Relaxed structures from a DFT study of vanadium (V, which isn't a vacancy) on Si's site in Si3N4 (P63/m)

They can include metastable forms and reference structures, such as a clean host or a free molecule. Learned potentials proposed many of the starting structures, and made any amorphous part.

A periodic cell (N96Si71V, net moment 1 μB), relaxed in HSE06:
168
Lattice="0 -13.173 0 11.4082 -6.5865 0 -3.8027 6.5865 11.6245" pbc="T T T"
N 8.637 -15.359 0.722
Si 5.446 -14.692 0.724
V 2.468 -14.262 0.726
Si 10.033 -14.33 0.72
N 5.183 -12.971 0.725
N 1.383 -11.212 0.727
N 8.984 -11.203 0.722
Si -0.205 -10.502 0.726
Si 7.398 -10.501 0.724
N 0.006 -8.785 0.724
N 7.61 -8.787 0.728
N 4.826 -8.746 0.729
Si 1.594 -8.103 0.727
Si 9.203 -8.113 0.726
Si 6.237 -7.74 0.732
N 1.41 -6.379 0.727
N 9.027 -6.386 0.726
N 5.19 -4.657 0.729
Si 3.612 -3.943 0.728
N 0.959 -2.187 0.727
N 3.892 -2.244 0.725
N 10.397 -17.587 2.182
Si 7.834 -15.856 2.179
N 6.261 -15.129 2.186
N 9.997 -13.379 2.169
Si 5.18 -12.014 2.181
Si 9.818 -11.654 2.175
Si 2.216 -11.612 2.206
N 3.812 -10.958 2.179
N 6.589 -11.003 2.175
Si 4.021 -9.245 2.18
N 2.43 -8.553 2.179
N 10.023 -8.563 2.19
N 6.214 -6.798 2.188
Si 1.383 -5.431 2.181
Si 8.996 -5.438 2.181
Si 6.027 -5.077 2.184
N 0.001 -4.396 2.19
N 2.792 -4.417 2.18
N 7.615 -4.396 2.179
Si 0.2 -2.677 2.189
N 2.411 -13.321 2.302
N 8.636 -15.357 3.631
Si 5.401 -14.69 3.631
Si 10.028 -14.324 3.621
N 5.213 -12.966 3.632
N 8.98 -11.204 3.626
Si -0.216 -10.487 3.639
Si 7.395 -10.502 3.63
N -0.001 -8.774 3.628
N 4.823 -8.755 3.635
N 7.605 -8.787 3.64
Si 1.593 -8.105 3.633
Si 9.195 -8.11 3.64
Si 6.231 -7.743 3.639
N 1.413 -6.381 3.633
N 9.019 -6.384 3.636
N 5.184 -4.617 3.63
Si 3.597 -3.914 3.633
N 1.019 -2.177 3.645
N 3.809 -2.196 3.641
N 1.375 -11.166 3.655
Si 2.424 -1.158 3.687
Si 5.183 -12.018 5.086
Si 2.209 -11.648 5.099
N 3.803 -10.977 5.087
N 6.585 -10.998 5.082
Si 4.015 -9.26 5.085
N 2.431 -8.554 5.085
N -1.412 -6.788 5.068
N 6.2 -6.791 5.088
Si 1.382 -5.432 5.085
Si 8.987 -5.433 5.088
Si -1.592 -5.064 5.078
Si 6.016 -5.066 5.086
N 0.001 -4.392 5.09
N 2.786 -4.412 5.085
N 7.606 -4.393 5.083
Si 0.211 -2.676 5.095
Si 7.819 -2.678 5.08
N -1.375 -1.972 5.092
N 6.235 -1.969 5.083
N 2.389 -0.202 5.127
N -1.02 2.177 5.09
N 8.626 -15.353 6.529
N 5.214 -12.969 6.537
N 8.979 -11.197 6.527
Si -0.211 -10.496 6.542
Si 7.393 -10.496 6.534
N 0 -8.78 6.53
N 4.824 -8.762 6.536
N 7.606 -8.78 6.541
Si 1.593 -8.106 6.537
Si 9.198 -8.107 6.543
Si -1.382 -7.742 6.512
Si 6.226 -7.74 6.539
N 1.41 -6.381 6.537
N 9.017 -6.381 6.541
N 5.178 -4.615 6.536
Si 3.592 -3.912 6.539
N 1.02 -2.18 6.549
N 3.803 -2.196 6.543
Si 5.395 -1.521 6.535
N 1.375 -11.197 6.551
Si 2.421 -1.156 6.564
N -1.415 -6.789 7.949
Si 5.185 -12.019 7.989
N 3.805 -10.978 7.991
N 6.585 -10.995 7.986
Si 4.018 -9.263 7.988
N 2.433 -8.554 7.989
N 6.195 -6.789 7.989
Si 1.38 -5.432 7.989
Si -1.595 -5.063 7.978
Si 6.015 -5.065 7.989
N -0.001 -4.392 7.994
N 2.784 -4.413 7.99
N 7.606 -4.392 7.986
Si 0.21 -2.676 7.999
Si 7.816 -2.676 7.983
N -1.373 -1.968 7.995
N 6.231 -1.973 7.986
N 2.396 -0.203 8.008
Si -2.42 1.155 7.993
Si 2.213 1.522 8
N -1.017 2.176 7.996
Si 7.389 -10.486 9.437
N 0.006 -8.782 9.434
N 4.834 -8.769 9.437
N 7.605 -8.773 9.445
Si 1.599 -8.104 9.441
Si -1.379 -7.744 9.39
Si 6.226 -7.736 9.441
N 1.41 -6.379 9.443
N -2.428 -4.58 9.423
N 5.177 -4.619 9.442
Si 3.592 -3.917 9.443
N 1.02 -2.17 9.448
N 3.802 -2.202 9.441
Si -2.21 -1.519 9.446
Si 5.392 -1.523 9.438
N -2.39 0.206 9.445
N 5.216 0.203 9.441
Si -0.205 2.673 9.447
N -2.784 4.409 9.433
Si 2.427 -1.158 9.452
N 1.381 1.971 9.454
N -1.392 -6.735 10.774
Si 5.193 -12.024 10.896
N 3.813 -10.983 10.896
N 6.595 -11 10.894
Si 4.032 -9.269 10.89
N 2.459 -8.542 10.887
N 6.194 -6.793 10.895
Si 1.377 -5.427 10.893
Si 6.015 -5.068 10.894
Si -1.587 -5.026 10.871
N 0.009 -4.372 10.9
N 2.787 -4.418 10.898
N 7.606 -4.396 10.886
Si 0.218 -2.659 10.903
Si 7.806 -2.677 10.889
N -1.373 -1.967 10.9
N 6.221 -1.977 10.888
N 2.411 -0.211 10.901
Si -2.42 1.156 10.897
Si 2.224 1.51 10.9
N -1.011 2.17 10.899

A periodic cell (N96Si71V, charge -1, net moment 2 μB), relaxed in HSE06:
168
Lattice="0 -13.173 0 11.4082 -6.5865 0 -3.8027 6.5865 11.6245" pbc="T T T"
N 8.643 -15.367 0.722
Si 5.451 -14.713 0.724
V 2.535 -14.272 0.726
Si 10.031 -14.33 0.719
N 5.159 -12.983 0.726
N 1.394 -11.185 0.727
N 8.982 -11.203 0.721
Si -0.193 -10.501 0.726
Si 7.394 -10.504 0.724
N 0.005 -8.78 0.724
N 7.613 -8.79 0.729
N 4.826 -8.728 0.73
Si 1.592 -8.097 0.728
Si 9.211 -8.118 0.727
Si 6.245 -7.738 0.734
N 1.398 -6.376 0.727
N 9.034 -6.387 0.726
N 5.198 -4.71 0.731
Si 3.63 -3.963 0.728
N 3.965 -2.319 0.724
N 0.956 -2.222 0.727
N 10.403 -17.584 2.184
Si 7.839 -15.857 2.181
N 6.282 -15.114 2.193
N 9.985 -13.379 2.167
Si 5.159 -12.015 2.18
Si 9.818 -11.651 2.175
Si 2.215 -11.612 2.218
N 6.583 -11.008 2.173
N 3.813 -10.938 2.18
Si 4.021 -9.235 2.18
N 10.022 -8.569 2.193
N 2.433 -8.536 2.181
N 6.232 -6.804 2.196
Si 1.38 -5.429 2.183
Si 9.004 -5.438 2.181
Si 6.033 -5.085 2.186
N -0.004 -4.402 2.204
N 2.798 -4.436 2.182
N 7.621 -4.398 2.181
Si 0.213 -2.675 2.175
N 2.394 -13.27 2.365
N 8.642 -15.363 3.635
Si 5.395 -14.686 3.627
Si 10.024 -14.319 3.619
N 5.222 -12.96 3.636
N 8.974 -11.205 3.625
Si -0.213 -10.476 3.643
Si 7.39 -10.505 3.627
N -0.005 -8.763 3.626
N 7.606 -8.791 3.646
N 4.823 -8.746 3.638
Si 1.591 -8.102 3.635
Si 9.198 -8.113 3.638
Si 6.236 -7.745 3.644
N 1.407 -6.38 3.637
N 9.022 -6.384 3.637
N 5.184 -4.612 3.628
Si 3.593 -3.9 3.626
N 1.021 -2.185 3.648
N 3.8 -2.184 3.646
N 1.383 -11.117 3.671
Si 2.408 -1.127 3.68
Si 5.181 -12.016 5.085
Si 2.205 -11.642 5.101
N 3.803 -10.973 5.092
N 6.582 -10.992 5.083
Si 4.013 -9.257 5.085
N 2.432 -8.545 5.088
N -1.42 -6.784 5.064
N 6.2 -6.787 5.09
Si 1.381 -5.428 5.085
Si 8.988 -5.43 5.087
Si -1.594 -5.06 5.077
Si 6.013 -5.062 5.083
N -0.002 -4.391 5.095
N 2.787 -4.409 5.083
N 7.605 -4.393 5.081
Si 0.214 -2.675 5.092
Si 7.816 -2.677 5.08
N -1.374 -1.971 5.094
N 6.232 -1.968 5.082
N 2.376 -0.194 5.145
N -1.021 2.181 5.092
N 8.624 -15.355 6.527
N 5.216 -12.966 6.538
N 8.977 -11.187 6.523
Si -0.212 -10.491 6.546
Si 7.393 -10.491 6.533
N -0.003 -8.775 6.525
N 4.823 -8.759 6.536
N 7.605 -8.774 6.544
Si 1.591 -8.102 6.538
Si 9.199 -8.103 6.543
Si -1.389 -7.737 6.508
Si 6.224 -7.736 6.541
N 1.41 -6.377 6.537
N 9.017 -6.377 6.54
N 5.174 -4.611 6.535
Si 3.588 -3.906 6.537
N 3.8 -2.191 6.546
Si 5.394 -1.52 6.534
N 1.375 -11.188 6.559
N 1.019 -2.18 6.552
Si 2.416 -1.151 6.567
N -1.429 -6.781 7.931
Si 5.186 -12.017 7.99
N 3.804 -10.977 7.992
N 6.583 -10.989 7.985
Si 4.015 -9.261 7.987
N 2.432 -8.551 7.989
N 6.189 -6.784 7.988
Si 1.377 -5.43 7.99
Si -1.599 -5.056 7.979
Si 6.012 -5.059 7.987
N -0.002 -4.389 7.994
N 2.781 -4.41 7.988
N 7.604 -4.391 7.978
Si 0.209 -2.675 8
Si 7.819 -2.675 7.987
N -1.371 -1.959 7.994
N 6.229 -1.974 7.984
N 2.397 -0.2 8.013
Si -2.42 1.159 7.993
Si 2.21 1.526 8.004
N -1.016 2.178 7.998
Si 7.392 -10.475 9.434
N -0.002 -8.77 9.428
N 4.84 -8.773 9.432
N 7.601 -8.762 9.445
Si 1.594 -8.1 9.445
Si -1.395 -7.714 9.396
Si 6.223 -7.73 9.44
N 1.418 -6.374 9.44
N 5.172 -4.621 9.44
N -2.422 -4.532 9.409
Si 3.587 -3.92 9.445
N 1.02 -2.163 9.448
N 3.803 -2.205 9.439
Si -2.211 -1.515 9.445
Si 5.394 -1.527 9.44
N -2.397 0.207 9.441
N 5.221 0.202 9.44
N -2.782 4.402 9.43
Si 2.432 -1.16 9.451
N 1.383 1.977 9.459
Si -0.209 2.687 9.455
N -1.408 -6.684 10.712
Si 5.202 -12.024 10.897
N 3.819 -10.984 10.894
N 6.6 -10.996 10.893
Si 4.037 -9.269 10.887
N 2.48 -8.527 10.879
N 6.183 -6.792 10.895
Si 1.356 -5.429 10.896
Si 6.015 -5.065 10.892
Si -1.589 -5.026 10.861
N 0.01 -4.352 10.903
N 2.781 -4.423 10.9
N 7.601 -4.402 10.871
Si 7.819 -2.675 10.904
Si 0.218 -2.649 10.905
N 6.219 -1.983 10.885
N -1.37 -1.95 10.9
N 2.429 -0.217 10.897
Si -2.423 1.158 10.895
Si 2.231 1.502 10.9
N -1.005 2.15 10.899
